Relaxed point defects in Cd3BeTe4 (P-43m)

Each is one defect in a periodic cell, named by the atoms that it adds and removes. Nearby atoms may have rearranged, and its site needn't be the most stable one. Unless it was free, the lattice is the bulk crystal's, which may come from another functional.

One Te vacancy (Be6Cd18Te23), relaxed in r2SCAN+rVV10:
47
Lattice="-6.293 -6.293 6.293 -6.293 6.293 6.293 -6.293 0 -12.5861" pbc="T T T"
Cd -9.436 -0.043 -9.285
Te -7.592 1.555 -7.883
Te -11.029 -1.614 -7.517
Be -6.313 0.041 -6.398
Cd -9.358 3.135 -6.28
Be -12.541 -0.096 -6.241
Cd -9.71 -3.453 -5.611
Te -7.734 -1.44 -4.913
Te -4.944 1.527 -4.892
Te -11.131 1.442 -4.838
Te -13.826 -1.61 -4.741
Cd -11.902 -3.437 -3.411
Cd -6.296 -3.126 -3.157
Cd -3.251 0.037 -3.228
Cd -15.58 -0.041 -3.136
Cd -9.392 -0.009 -3.126
Cd -12.567 3.127 -3.061
Te -11.092 5.066 -1.627
Te -11.166 -1.433 -1.439
Te -4.84 -1.437 -1.43
Te -7.705 1.469 -1.418
Te -14.157 1.544 -1.289
Cd -9.486 3.25 -0.124
Cd -9.401 -3.114 -0.001
Be -12.665 0.021 -0.011
Be -6.275 0.001 0.022
Te -11.14 1.484 1.372
Te -7.762 4.867 1.429
Te -7.674 -1.451 1.487
Te -14.197 -1.244 1.503
Te -4.81 1.382 1.494
Cd -16.044 0.663 2.826
Cd -12.683 -3.028 3.13
Cd -9.448 0.03 3.112
Cd -6.332 3.097 3.113
Cd -6.174 -3.144 3.191
Te -7.772 -4.852 4.822
Te -14.043 1.432 4.825
Te -4.843 4.821 4.829
Te -11.123 -1.436 4.869
Te -7.692 1.367 4.891
Be -6.707 5.879 5.895
Be -12.595 -0.001 6.282
Cd -9.463 3.072 6.277
Cd -9.42 -3.126 6.386
Te -11.109 1.362 7.773
Te -7.767 4.813 7.759

One Te vacancy (Be6Cd18Te23, charge -4), relaxed in r2SCAN+rVV10:
47
Lattice="-6.293 -6.293 6.293 -6.293 6.293 6.293 -6.293 0 -12.5861" pbc="T T T"
Te -7.7 -1.364 -11.157
Cd -9.386 -0.075 -9.219
Te -7.65 1.568 -7.736
Te -11.014 -1.572 -7.485
Be -6.355 -0.004 -6.29
Cd -10.372 -4.598 -6.194
Be -12.546 -0.071 -6.236
Cd -9.372 3.205 -6.238
Te -7.819 -1.513 -5.003
Te -4.888 1.508 -4.869
Te -11.131 1.482 -4.823
Te -13.786 -1.588 -4.713
Cd -12.429 -4.557 -4.084
Cd -9.697 -5.216 -3.453
Cd -6.393 -3.056 -3.183
Cd -9.434 -0.134 -3.157
Cd -3.195 0.021 -3.215
Cd -15.491 -0.075 -3.063
Cd -12.522 3.231 -3.066
Te -11.273 -1.494 -1.517
Te -7.73 1.469 -1.451
Te -11.04 5.103 -1.536
Te -17.449 -1.386 -1.411
Te -4.829 -1.437 -1.42
Te -13.986 1.563 -1.337
Cd -9.474 -3.051 -0.089
Cd -9.519 3.246 -0.099
Be -12.553 -0.011 -0.034
Be -6.257 0.065 -0.004
Te -7.691 -1.389 1.442
Te -14.118 -1.215 1.538
Te -4.753 1.394 1.471
Te -11.13 1.497 1.451
Te -7.702 4.811 1.466
Cd -12.67 -3.033 3.086
Cd -6.185 -3.024 3.219
Cd -9.43 0.054 3.155
Cd -6.179 3.109 3.19
Te -7.83 -4.759 4.743
Te -11.142 -1.403 4.9
Te -7.698 1.422 4.902
Te -13.948 1.47 4.952
Be -6.297 -5.909 6.291
Cd -9.364 -3.037 6.387
Be -12.545 0.049 6.385
Cd -9.403 3.138 6.402
Te -11.068 1.401 7.871

One Te vacancy (Be6Cd18Te23, charge +1, atomic moments summing to 0.4 μB), loosely relaxed in r2SCAN+rVV10:
47
Lattice="-6.293 -6.293 6.293 -6.293 6.293 6.293 -6.293 0 -12.5861" pbc="T T T"
Te -7.751 -1.439 -11.111
Cd -9.464 0.028 -9.37
Te -7.632 1.506 -7.843
Te -11.144 4.838 -7.723
Cd -9.294 -2.972 -6.329
Be -6.329 0.079 -6.303
Cd -9.401 3.096 -6.316
Be -12.613 -0.043 -6.233
Te -11.117 1.4 -4.865
Te -4.896 1.513 -4.876
Te -13.86 -1.604 -4.769
Te -7.7 -1.346 -4.774
Cd -12.048 -3.465 -3.377
Cd -15.655 -0.105 -3.179
Cd -3.218 0.026 -3.185
Cd -12.565 3.093 -3.173
Cd -9.481 0.01 -3.041
Te -11.219 4.907 -1.475
Te -11.227 -1.453 -1.433
Te -4.854 -1.416 -1.415
Te -14.074 1.436 -1.411
Te -7.726 1.468 -1.42
Cd -9.452 -3.056 0.018
Be -12.612 0.015 0.026
Be -6.295 0.02 0.016
Cd -9.458 3.193 -0.029
Te -11.145 1.447 1.417
Te -7.702 -1.419 1.472
Te -14.154 -1.342 1.451
Te -4.844 1.43 1.459
Te -7.752 4.88 1.455
Cd -6.261 -3.2 3.101
Cd -12.645 -3.084 3.134
Cd -12.545 3.15 3.15
Cd -6.326 3.117 3.132
Cd -9.44 0.01 3.166
Cd -15.758 0.112 3.25
Te -7.756 -4.84 4.847
Te -4.893 -1.49 4.894
Te -11.153 -1.43 4.868
Te -7.717 1.416 4.902
Te -14.004 1.51 4.912
Be -6.684 5.921 5.926
Be -12.584 -0.004 6.311
Cd -9.463 3.126 6.288
Cd -9.438 -3.107 6.353
Te -11.095 1.369 7.75

One Be vacancy (Be7Cd24Te32), relaxed in r2SCAN+rVV10:
63
Lattice="12.5861 0 0 0 12.5861 0 12.5861 12.5861 12.5861" pbc="T T T"
Be 6.293 0 0
Be 0 6.293 0
Be 6.293 6.293 0
Cd 3.119 3.119 0.078
Cd 9.467 9.467 0.078
Te 1.405 1.405 1.405
Te 7.75 1.43 1.43
Te 11.156 4.836 1.43
Te 4.866 4.866 1.441
Te 7.72 7.72 1.441
Te 1.43 7.75 1.43
Te 4.836 11.156 1.43
Te 11.181 11.181 1.405
Cd 6.307 3.134 3.134
Cd 12.664 3.119 3.119
Cd 3.134 6.307 3.134
Cd 9.452 6.279 3.134
Cd 6.279 9.452 3.134
Cd 12.508 9.467 3.119
Cd 9.467 12.508 3.119
Cd 3.119 12.664 3.119
Te 14.017 11.156 4.836
Te 11.156 14.017 4.836
Te 7.73 4.856 4.856
Te 14.027 4.866 4.866
Te 4.856 7.73 4.856
Te 11.145 7.72 4.866
Te 7.72 11.145 4.866
Te 4.866 14.027 4.866
Be 6.293 6.293 6.293
Be 12.586 6.293 6.293
Cd 9.452 9.452 6.307
Cd 15.72 9.452 6.279
Be 6.293 12.586 6.293
Be 12.586 12.586 6.293
Cd 9.452 15.72 6.279
Cd 15.72 15.72 6.307
Te 7.73 7.73 7.73
Te 14.027 7.72 7.72
Te 17.452 11.145 7.72
Te 7.72 14.027 7.72
Te 17.442 17.442 7.73
Te 11.145 17.452 7.72
Te 11.156 11.156 7.75
Te 14.017 14.017 7.75
Cd 12.664 9.467 9.467
Cd 18.893 9.452 9.452
Cd 15.705 12.508 9.467
Cd 9.467 12.664 9.467
Cd 12.508 15.705 9.467
Cd 18.866 15.72 9.452
Cd 9.452 18.893 9.452
Cd 15.72 18.866 9.452
Te 20.306 17.452 11.145
Te 17.452 20.306 11.145
Te 13.991 11.181 11.181
Te 20.336 11.156 11.156
Te 11.181 13.991 11.181
Te 17.422 14.017 11.156
Te 14.017 17.422 11.156
Te 11.156 20.336 11.156
Cd 22.053 15.705 12.508
Cd 15.705 22.053 12.508

One interstitial H atom (Be6Cd18HTe24, charge +1), loosely relaxed in r2SCAN+rVV10:
49
Lattice="-6.293 -6.293 6.293 -6.293 6.293 6.293 -6.293 0 -12.5861" pbc="T T T"
Te -7.77 1.426 -7.737
Cd -9.372 -3.062 -6.44
Be -6.32 0.034 -6.293
Cd -9.509 3.138 -6.32
Te -11.316 -4.716 -5.1
Te -7.734 -1.43 -4.872
Te -11.157 1.407 -4.878
Te -4.875 1.443 -4.882
Cd -15.68 -0.049 -3.175
Cd -9.436 0.009 -3.163
Cd -3.175 -0.044 -3.219
Cd -12.598 3.145 -3.234
Cd -12.627 -3.111 -3.042
Te -4.858 -1.428 -1.461
Te -14.002 1.437 -1.479
Te -7.737 1.45 -1.471
Te -11.213 4.845 -1.451
Te -11.138 -1.407 -1.425
Cd -9.46 -3.122 0.032
Be -12.573 0.049 -0.006
Be -6.297 0.015 -0.04
Cd -9.453 3.132 -0.016
Te -14.039 -1.442 1.383
Te -7.712 -1.42 1.407
Te -11.135 1.43 1.436
Te -4.863 1.443 1.391
Te -7.723 4.847 1.395
H -16.524 0.434 1.833
Cd -6.275 -3.15 3.086
Cd -12.574 -3.141 3.129
Cd -9.413 -0.014 3.133
Cd -3.149 0.011 3.075
Cd -6.309 3.12 3.106
Cd -12.548 3.171 3.098
Cd -15.339 -0.345 3.566
Te -7.786 -4.839 4.747
Te -11.151 -1.419 4.831
Te -4.867 -1.41 4.787
Te -7.725 1.43 4.841
Te -13.922 1.53 4.941
Be -6.404 6.263 6.127
Cd -9.461 -3.152 6.245
Cd -9.45 3.136 6.248
Be -12.53 0.012 6.325
Be -6.293 -0.009 6.261
Te -7.693 -1.494 7.687
Te -11.089 1.421 7.74
Te -7.738 4.867 7.666
Te -11.165 -1.437 11.09

One interstitial H atom (Be12Cd36HTe48, charge -1), relaxed in r2SCAN+rVV10:
97
Lattice="6.293 12.5861 6.293 6.293 6.293 -12.5861 -6.293 12.5861 -6.293" pbc="T T T"
Cd 0.024 15.732 -15.726
Te 1.461 17.464 -14.034
Cd 3.139 9.464 -12.557
Be 0.004 12.579 -12.585
Cd -3.14 15.733 -12.591
Cd 3.149 15.743 -12.596
Be 0.001 18.863 -12.595
Cd 3.158 22.025 -12.599
Te 1.436 14.021 -11.16
Te 1.434 20.306 -11.165
Te 4.877 11.152 -11.119
Te -1.436 17.443 -11.147
Te 4.867 17.438 -11.143
Te 4.869 23.721 -11.134
Cd 6.413 9.413 -9.463
Cd 3.142 6.329 -9.428
Cd 0.001 9.441 -9.436
Cd -3.135 12.619 -9.442
Cd 3.155 12.596 -9.438
Cd -0.006 15.719 -9.436
Cd 6.307 15.734 -9.422
Cd 3.158 18.894 -9.442
Cd 0.012 22.017 -9.438
Cd 6.329 22 -9.449
Cd 3.159 25.185 -9.449
H 10.968 17.298 -7.909
Te 4.885 7.744 -7.729
Te 1.44 11.153 -7.731
Te 7.73 11.173 -7.704
Te -1.434 14.036 -7.704
Te 4.868 14.011 -7.711
Te 1.452 17.432 -7.746
Te 7.702 17.452 -7.708
Te 4.865 20.322 -7.722
Te 1.454 23.738 -7.741
Te 7.73 23.745 -7.729
Te 4.873 26.605 -7.721
Cd -3.138 9.438 -6.272
Cd 3.154 9.429 -6.302
Be -0.008 12.571 -6.292
Be 6.287 12.569 -6.268
Cd 3.152 15.724 -6.285
Cd 9.45 15.737 -6.282
Be 0.025 18.86 -6.302
Be 6.275 18.867 -6.29
Cd 3.147 22.024 -6.282
Cd -3.169 15.706 -6.177
Te 1.429 7.729 -4.862
Te -4.899 13.981 -4.901
Te 1.423 14.015 -4.86
Te 7.714 14.005 -4.861
Te -1.41 17.466 -4.858
Te 1.436 20.294 -4.877
Te 7.712 20.314 -4.867
Te 4.862 23.746 -4.855
Te 4.844 11.141 -4.841
Te -1.447 11.17 -4.834
Te 4.85 17.444 -4.841
Te 11.113 17.416 -4.797
Cd 0.038 3.173 -3.162
Cd -3.165 12.717 -3.166
Cd -3.139 6.308 -3.14
Cd 3.148 6.303 -3.143
Cd -0.007 9.45 -3.147
Cd 3.145 12.602 -3.137
Cd -0.009 15.734 -3.137
Cd 6.307 15.729 -3.148
Cd -3.128 18.885 -3.129
Cd 3.139 18.89 -3.136
Cd 0.019 22.023 -3.139
Te 1.494 23.708 -1.474
Te 1.468 4.86 -1.418
Te -1.421 7.726 -1.424
Te 4.878 7.717 -1.431
Te 1.445 11.145 -1.428
Te -1.395 14.009 -1.399
Te 4.867 14.028 -1.43
Te 1.453 17.43 -1.425
Te 7.732 17.453 -1.432
Te -1.412 20.292 -1.414
Te 4.868 20.313 -1.425
Be 0.009 6.278 0.009
Cd 3.164 9.436 0.009
Be 0.026 12.576 0.025
Be 6.297 12.571 -0.02
Cd 3.138 15.707 0.032
Be 0.002 18.851 0.002
Be 6.294 18.873 0.002
Te 1.439 7.725 1.439
Te 4.883 11.152 1.407
Te 7.724 14.018 1.415
Te 4.858 17.453 1.434
Te 1.432 20.301 1.431
Te 1.468 13.967 1.466
Cd 3.235 12.561 3.227
Te 4.877 14.117 4.868
Be 5.48 11.785 5.481

One interstitial H atom (Be12Cd36HTe48, atomic moments summing to 0.6 μB), relaxed in r2SCAN+rVV10:
97
Lattice="6.293 12.5861 6.293 6.293 6.293 -12.5861 -6.293 12.5861 -6.293" pbc="T T T"
Cd 0.014 15.742 -15.741
Te 1.438 17.396 -13.967
Be 0.018 18.844 -12.559
Cd 3.157 22.007 -12.565
Cd 3.157 15.697 -12.545
Te 4.811 11.184 -11.162
Te 1.398 14.016 -11.145
Te -1.439 17.431 -11.144
Te 4.872 17.425 -11.129
Te 1.44 20.295 -11.141
Te 4.855 23.741 -11.14
Cd 3.143 6.307 -9.451
Cd 6.214 9.499 -9.384
Cd -3.151 12.599 -9.448
Cd 3.123 12.62 -9.437
Cd -0.014 15.723 -9.419
Cd 6.286 15.693 -9.428
Cd 3.162 18.875 -9.43
Cd 0.01 22.011 -9.427
Cd 6.292 22.028 -9.431
Cd 3.15 25.188 -9.428
Te 4.878 7.69 -7.713
Te 1.446 11.14 -7.739
Te 7.749 11.146 -7.716
Te -1.419 13.981 -7.709
Te 4.864 13.992 -7.707
Te 1.448 17.427 -7.725
Te 7.716 17.409 -7.723
Te 4.873 20.302 -7.721
Te 1.443 23.733 -7.729
Te 7.724 23.753 -7.737
Te 4.866 26.616 -7.73
Cd -3.093 15.797 -6.384
Cd -3.148 9.448 -6.286
Cd 3.168 9.434 -6.309
Be 0.031 12.548 -6.277
Be 6.3 12.559 -6.275
Cd 3.16 15.719 -6.286
Cd 9.447 15.718 -6.282
Be 0.017 18.853 -6.286
Be 6.298 18.857 -6.292
Cd 3.152 22.015 -6.299
Cd 9.437 22.026 -6.315
Be 6.283 25.164 -6.297
Te -5.227 14.356 -5.231
Te 1.448 7.719 -4.899
Te -1.363 11.087 -4.859
Te 1.448 14 -4.854
Te 7.723 14.01 -4.856
Te 4.86 17.439 -4.852
Te 11.15 17.454 -4.869
Te 1.438 20.305 -4.866
Te 7.724 20.314 -4.875
Te 4.849 23.738 -4.863
Te 4.863 11.133 -4.844
Te -1.423 17.437 -4.839
H -4.032 13.314 -4.08
Cd -3.145 6.309 -3.152
Cd 3.157 6.324 -3.176
Cd 6.292 22.023 -3.157
Cd 0.054 9.393 -3.132
Cd 3.158 12.581 -3.13
Cd 0.021 15.711 -3.137
Cd 6.291 15.722 -3.143
Cd 3.159 18.896 -3.146
Cd 0.018 22.014 -3.139
Cd -2.925 12.427 -2.943
Te 1.423 4.894 -1.492
Te -1.431 7.723 -1.433
Te 4.882 7.699 -1.432
Te 1.459 11.132 -1.421
Te 4.87 14.009 -1.423
Te 1.447 17.448 -1.441
Te 7.73 17.445 -1.449
Te -1.425 20.305 -1.43
Te 4.864 20.321 -1.434
Te 1.429 23.75 -1.438
Te -1.336 14.025 -1.335
Be -0.007 6.278 -0.009
Cd 3.163 9.401 -0.006
Be 6.297 12.564 0.004
Cd 3.156 15.733 -0.006
Cd 9.434 15.73 -0.007
Be 0.003 18.862 0.001
Be 6.293 18.869 -0.014
Be 0.051 12.554 0.052
Te 1.428 7.709 1.425
Te 4.869 11.117 1.424
Te 1.44 14.033 1.438
Te 7.718 14.02 1.427
Te 4.855 17.457 1.425
Te 1.43 20.312 1.424
Cd 3.148 6.309 3.146
Cd 3.088 12.514 3.085
Cd 6.277 15.732 3.135
Te 4.754 14.004 4.745
Be 6.177 12.586 6.175

One interstitial Cl atom (Be6Cd18ClTe24, charge -1), relaxed in r2SCAN+rVV10:
49
Lattice="-6.293 -6.293 6.293 -6.293 6.293 6.293 -6.293 0 -12.5861" pbc="T T T"
Cd -9.394 -0.027 -9.412
Te -7.678 1.541 -7.827
Te -11.154 -1.425 -7.706
Be -6.202 0.142 -6.418
Cd -9.405 3.135 -6.271
Cd -9.487 -3.109 -6.142
Te -11.333 -5.036 -5.051
Te -7.584 -1.228 -5.035
Te -4.803 1.542 -4.93
Te -13.974 -1.432 -4.841
Te -11.14 1.426 -4.847
Cl -9.409 -3.197 -3.18
Cd -12.391 -3.103 -3.195
Cd -9.427 -0.104 -3.161
Cd -3.226 -0.032 -3.233
Cd -6.297 3.146 -3.154
Cd -6.488 -3.102 -3.125
Cd -15.655 -0.028 -3.062
Cd -12.574 3.149 -3.137
Te -4.911 -1.44 -1.461
Te -11.1 4.908 -1.501
Te -7.736 1.421 -1.448
Te -14.061 1.528 -1.364
Te -11.262 -1.257 -1.288
Cd -9.367 -3.111 -0.148
Be -6.278 0.021 0.001
Cd -9.473 3.133 -0.032
Be -12.656 0.113 0.104
Te -7.714 -1.424 1.422
Te -4.801 1.405 1.433
Te -14.059 -1.393 1.491
Te -11.197 1.526 1.518
Te -7.734 4.757 1.483
Cd -6.285 -3.143 3.149
Cd -9.483 -0.025 3.118
Cd -15.727 0.166 3.138
Cd -6.286 3.04 3.147
Te -7.777 -4.918 4.758
Te -4.856 4.766 4.817
Te -11.086 -1.517 4.889
Te -7.776 1.403 4.855
Te -13.84 1.255 5.047
Be -6.411 6.152 6.169
Cd -9.346 -3.193 6.308
Be -6.304 0.022 6.293
Cd -9.534 3.094 6.263
Be -12.482 -0.142 6.427
Te -7.8 4.763 7.698
Te -11.101 1.374 7.823

One interstitial Cl atom (Be6Cd18ClTe24, charge +1), relaxed in r2SCAN+rVV10:
49
Lattice="-6.293 -6.293 6.293 -6.293 6.293 6.293 -6.293 0 -12.5861" pbc="T T T"
Te -7.762 1.419 -7.82
Cd -9.186 -2.906 -6.377
Be -6.262 0.11 -6.354
Cd -9.481 3.096 -6.341
Cl -12.168 -4.698 -5.862
Te -4.865 1.538 -4.959
Te -11.175 1.402 -4.892
Te -7.599 -1.263 -4.827
Te -10.403 -4.258 -4.114
Cd -3.386 -0.189 -3.379
Cd -9.447 0.045 -3.161
Cd -12.628 3.08 -3.194
Cd -6.298 3.14 -3.151
Cd -6.337 -3.116 -3.116
Cd -12.656 -2.904 -2.895
Te -4.891 -1.454 -1.41
Te -14.085 1.413 -1.445
Te -7.729 1.446 -1.445
Te -11.236 4.796 -1.44
Te -11.123 -1.247 -1.303
Cd -9.4 -3.05 0.003
Be -6.3 0.024 -0.007
Cd -9.479 3.104 -0.025
Be -12.623 0.106 0.082
Te -14.033 -1.488 1.377
Te -4.86 1.433 1.412
Te -7.75 4.806 1.386
Te -7.699 -1.399 1.456
Te -11.188 1.491 1.501
Cd -6.338 -3.203 3.126
Cd -3.207 -0.056 3.099
Cd -9.473 -0.017 3.135
Cd -6.335 3.086 3.113
Cd -15.579 -0.317 3.323
Te -7.991 -4.957 4.588
Te -4.884 -1.506 4.85
Te -11.173 -1.439 4.848
Te -7.74 1.387 4.845
Te -4.9 4.808 4.807
Te -14.041 1.445 4.891
Be -6.58 6.107 6.014
Cd -9.459 -3.188 6.233
Be -12.587 -0.026 6.305
Be -6.307 -0.042 6.278
Cd -9.47 3.077 6.255
Te -7.734 -1.499 7.703
Te -11.174 1.41 7.721
Te -7.782 4.799 7.693
Cd -9.469 -0.051 9.395

One interstitial Cl atom (Be6Cd18ClTe24, atomic moments summing to 0.6 μB), relaxed in r2SCAN+rVV10:
49
Lattice="-6.293 -6.293 6.293 -6.293 6.293 6.293 -6.293 0 -12.5861" pbc="T T T"
Te -7.776 1.441 -7.856
Cd -9.292 -2.961 -6.353
Be -6.26 0.14 -6.404
Cd -9.488 3.111 -6.349
Cl -12.068 -4.85 -5.755
Te -4.883 1.57 -5.006
Te -7.594 -1.234 -4.908
Te -11.179 1.4 -4.896
Te -10.105 -3.96 -3.831
Cd -3.417 -0.157 -3.419
Cd -9.457 -0.008 -3.177
Cd -12.655 3.093 -3.218
Cd -6.319 3.155 -3.168
Cd -6.448 -3.123 -3.118
Cd -15.719 -0.089 -3.135
Cd -12.609 -2.959 -2.981
Te -4.931 -1.462 -1.455
Te -7.746 1.436 -1.47
Te -11.228 4.827 -1.496
Te -14.079 1.435 -1.423
Te -11.171 -1.225 -1.287
Cd -9.382 -3.056 -0.066
Cd -9.502 3.111 -0.062
Be -6.307 0.017 -0.024
Be -12.625 0.131 0.111
Te -14.07 -1.45 1.391
Te -7.707 -1.404 1.442
Te -4.86 1.418 1.395
Te -7.764 4.768 1.395
Te -11.199 1.522 1.523
Cd -6.374 -3.232 3.14
Cd -3.21 -0.084 3.087
Cd -9.488 -0.03 3.125
Cd -6.342 3.053 3.107
Cd -15.574 -0.182 3.33
Te -8.04 -4.991 4.535
Te -4.913 -1.503 4.836
Te -7.767 1.377 4.844
Te -4.927 4.781 4.788
Te -11.153 -1.473 4.863
Te -13.913 1.376 5.026
Be -6.592 6.178 5.999
Cd -9.413 -3.23 6.214
Cd -9.521 3.074 6.235
Be -6.32 -0.041 6.273
Be -12.509 -0.071 6.398
Te -7.731 -1.505 7.695
Te -7.817 4.775 7.653
Te -11.121 1.388 7.79

One interstitial F atom (Be6Cd18FTe24, charge +1), loosely relaxed in r2SCAN+rVV10:
49
Lattice="-6.293 -6.293 6.293 -6.293 6.293 6.293 -6.293 0 -12.5861" pbc="T T T"
Te -7.768 1.421 -7.717
Cd -9.266 -2.958 -6.386
Be -12.587 0.003 -6.285
Be -6.226 0.075 -6.315
Cd -9.511 3.141 -6.307
F -11.531 -5.654 -5.66
Te -4.844 1.486 -4.861
Te -7.621 -1.337 -4.824
Te -11.168 1.418 -4.838
Te -10.619 -4.209 -4.22
Cd -3.17 -0.009 -3.162
Cd -12.622 3.128 -3.161
Cd -9.418 0.045 -3.148
Cd -12.805 -2.94 -2.949
Te -11.179 4.864 -1.464
Te -11.102 -1.37 -1.366
Te -4.847 -1.434 -1.428
Te -14.053 1.415 -1.426
Te -7.719 1.45 -1.429
Be -6.286 -0.002 -0.011
Cd -9.461 3.147 -0.023
Cd -9.387 -3.12 0.058
Be -12.621 0.042 0.059
Te -14.07 -1.437 1.416
Te -11.16 1.444 1.445
Te -4.844 1.402 1.405
Te -7.763 4.852 1.424
Te -7.702 -1.402 1.465
Cd -6.31 -3.169 3.147
Cd -12.603 -3.129 3.144
Cd -3.17 -0.031 3.132
Cd -6.372 3.04 3.052
Cd -9.461 -0.019 3.159
Cd -12.548 3.163 3.165
Cd -15.563 -0.083 3.328
Te -4.913 4.73 4.735
Te -7.754 -4.869 4.833
Te -11.165 -1.444 4.862
Te -4.883 -1.449 4.864
Te -7.747 1.405 4.863
Te -13.929 1.477 4.951
Be -6.342 6.182 6.19
Cd -9.453 -3.17 6.269
Be -12.551 -0.033 6.348
Cd -9.458 3.114 6.289
Te -7.765 -1.422 7.706
Te -7.759 4.829 7.727
Te -11.153 1.426 7.753
Cd -9.482 -0.03 9.458

One interstitial F atom (Be6Cd18FTe24, atomic moments summing to 0.6 μB), loosely relaxed in r2SCAN+rVV10:
49
Lattice="-6.293 -6.293 6.293 -6.293 6.293 6.293 -6.293 0 -12.5861" pbc="T T T"
Te -7.75 1.425 -7.75
Cd -9.3 -2.964 -6.376
Be -6.22 0.1 -6.314
Cd -9.485 3.125 -6.318
F -11.6 -5.672 -5.676
Te -7.617 -1.293 -4.861
Te -4.825 1.516 -4.883
Te -11.163 1.416 -4.845
Te -10.397 -4.035 -4.038
Cd -3.189 -0.017 -3.196
Cd -12.641 3.113 -3.163
Cd -6.321 3.16 -3.156
Cd -6.341 -3.113 -3.114
Cd -15.742 -0.063 -3.112
Cd -9.445 -0.002 -3.138
Cd -12.728 -2.947 -2.963
Te -11.193 4.855 -1.467
Te -4.861 -1.436 -1.44
Te -14.066 1.425 -1.406
Te -7.731 1.444 -1.437
Te -11.168 -1.292 -1.304
Cd -9.404 -3.086 -0.013
Be -6.285 -0.001 -0.021
Cd -9.476 3.141 -0.031
Be -12.616 0.097 0.109
Te -14.075 -1.432 1.421
Te -7.706 -1.405 1.448
Te -4.833 1.39 1.391
Te -7.759 4.825 1.42
Te -11.166 1.493 1.504
Cd -6.356 3.018 3.047
Cd -6.32 -3.175 3.14
Cd -3.158 -0.047 3.124
Cd -9.467 -0.031 3.152
Cd -15.591 -0.09 3.314
Te -4.896 4.689 4.714
Te -7.779 -4.89 4.794
Te -11.167 -1.454 4.869
Te -4.89 -1.445 4.85
Te -7.757 1.396 4.858
Te -13.921 1.438 4.986
Be -6.334 6.153 6.161
Cd -9.437 -3.18 6.254
Be -6.298 0 6.298
Cd -9.484 3.101 6.28
Be -12.535 -0.026 6.378
Te -7.747 -1.445 7.701
Te -7.782 4.793 7.71
Te -11.125 1.408 7.784

One interstitial F atom (Be12Cd36FTe48, charge -1), relaxed in r2SCAN+rVV10:
97
Lattice="6.293 12.5861 6.293 6.293 6.293 -12.5861 -6.293 12.5861 -6.293" pbc="T T T"
Te 1.283 20.247 -17.531
Cd 0.065 15.764 -15.742
Te 1.516 17.523 -14.114
Te 4.942 20.245 -13.878
Cd 3.153 15.766 -12.668
Be 0.035 12.594 -12.601
Cd -3.12 15.732 -12.597
Be 0.041 18.85 -12.624
Cd 3.192 22.003 -12.608
Be 6.348 18.823 -12.519
Te 4.872 11.153 -11.188
Te 1.464 14.048 -11.193
Te -1.411 17.447 -11.169
Te 1.447 20.311 -11.182
Te 4.878 23.744 -11.162
Te 4.881 17.393 -11.139
Cd 3.166 6.291 -9.457
Cd 6.293 9.407 -9.486
Cd 3.16 12.594 -9.487
Cd 0.02 15.738 -9.454
Cd 3.181 18.889 -9.484
Cd 6.325 22.027 -9.465
Cd 0.031 22.056 -9.486
Cd 3.188 25.202 -9.453
Cd -3.126 12.606 -9.441
Cd 6.309 15.683 -9.447
Te 1.471 11.119 -7.779
Te 7.768 11.117 -7.784
Te -1.382 14.004 -7.757
Te 7.737 17.417 -7.75
Te 1.473 17.463 -7.762
Te 4.893 20.311 -7.754
Te 7.753 23.747 -7.751
Te 1.467 23.755 -7.756
Te 4.877 7.708 -7.735
Te 4.877 13.985 -7.74
Te 4.905 26.625 -7.743
Be 0.072 18.965 -6.36
Cd -3.125 9.439 -6.314
Cd 3.153 9.407 -6.307
Be 6.317 12.534 -6.337
Be 0.045 12.551 -6.339
Cd 3.162 15.726 -6.319
Cd 9.432 15.68 -6.32
Be 12.509 18.82 -6.345
Be 6.311 18.86 -6.315
Cd 9.458 22.018 -6.321
Cd 3.207 22.061 -6.326
Cd -3.027 15.622 -6.123
Te -1.347 17.604 -4.954
Te 1.444 7.697 -4.873
Te -1.399 11.13 -4.901
Te 4.86 11.146 -4.892
Te 1.462 14.003 -4.91
Te 7.718 13.981 -4.885
Te 4.869 17.441 -4.877
Te 11.117 17.391 -4.879
Te 7.742 20.302 -4.889
Te 1.508 20.352 -4.9
Te 4.892 23.757 -4.87
F -1.981 14.58 -4.323
Cd -3.02 12.788 -3.279
Cd -0.187 15.618 -3.28
Cd -3.119 6.305 -3.178
Cd 0.013 9.439 -3.17
Cd 3.155 12.604 -3.169
Cd 6.301 15.717 -3.171
Cd -3.102 18.872 -3.198
Cd 0.03 22 -3.175
Cd 6.295 21.998 -3.168
Cd 0.043 3.166 -3.13
Cd 3.149 6.259 -3.137
Cd 3.119 18.838 -3.148
Te -1.405 7.717 -1.455
Te 4.898 7.756 -1.503
Te 1.37 17.379 -1.519
Te 7.742 17.431 -1.46
Te -1.406 20.296 -1.453
Te 4.865 20.28 -1.46
Te 1.437 23.729 -1.464
Te 1.514 4.796 -1.387
Te 1.463 11.142 -1.445
Te 4.878 14.014 -1.441
Cd 3.125 15.752 -0.059
Be 0.038 6.262 -0.041
Cd 3.176 9.413 -0.037
Be 6.317 12.579 -0.012
Be 0.034 18.848 -0.035
Be 6.301 18.855 -0.016
Te 1.451 7.714 1.399
Te 4.882 11.129 1.408
Te 1.479 14.013 1.436
Te 7.74 14.024 1.419
Te 4.869 17.417 1.411
Te 1.448 20.307 1.404
Cd 3.161 12.558 3.122
Te 4.847 14.007 4.81
